Relaxed surfaces of Au2Ta4N3 (P63/mmc)

Miller indices refer to the conventional cell with roughly a = 2.9 Å, c = 31.2 Å. A slab's termination, or an adsorbate's site, needn't be the most stable one. Unless it was free, the lattice is the bulk crystal's, which may come from another functional.

A (0001) slab (4 Au, 6 N and 8 Ta atoms), relaxed in r2SCAN:
18
Lattice="2.9478 0 0 -1.4739 2.5529 0 0 0 43.6342" pbc="T T F"
Au 0 1.702 7.448
Ta 0 0 9.692
N 0 1.702 11.156
Ta 0 0 12.577
N 0 1.702 14.02
Ta 0 0 15.463
N 0 1.702 16.885
Ta 0 0 18.342
Au 0 1.702 20.595
Au 1.474 0.851 23.039
Ta 0 0 25.292
N 1.474 0.851 26.749
Ta 0 0 28.171
N 1.474 0.851 29.614
Ta 0 0 31.057
N 1.474 0.851 32.478
Ta 0 0 33.942
Au 1.474 0.851 36.186
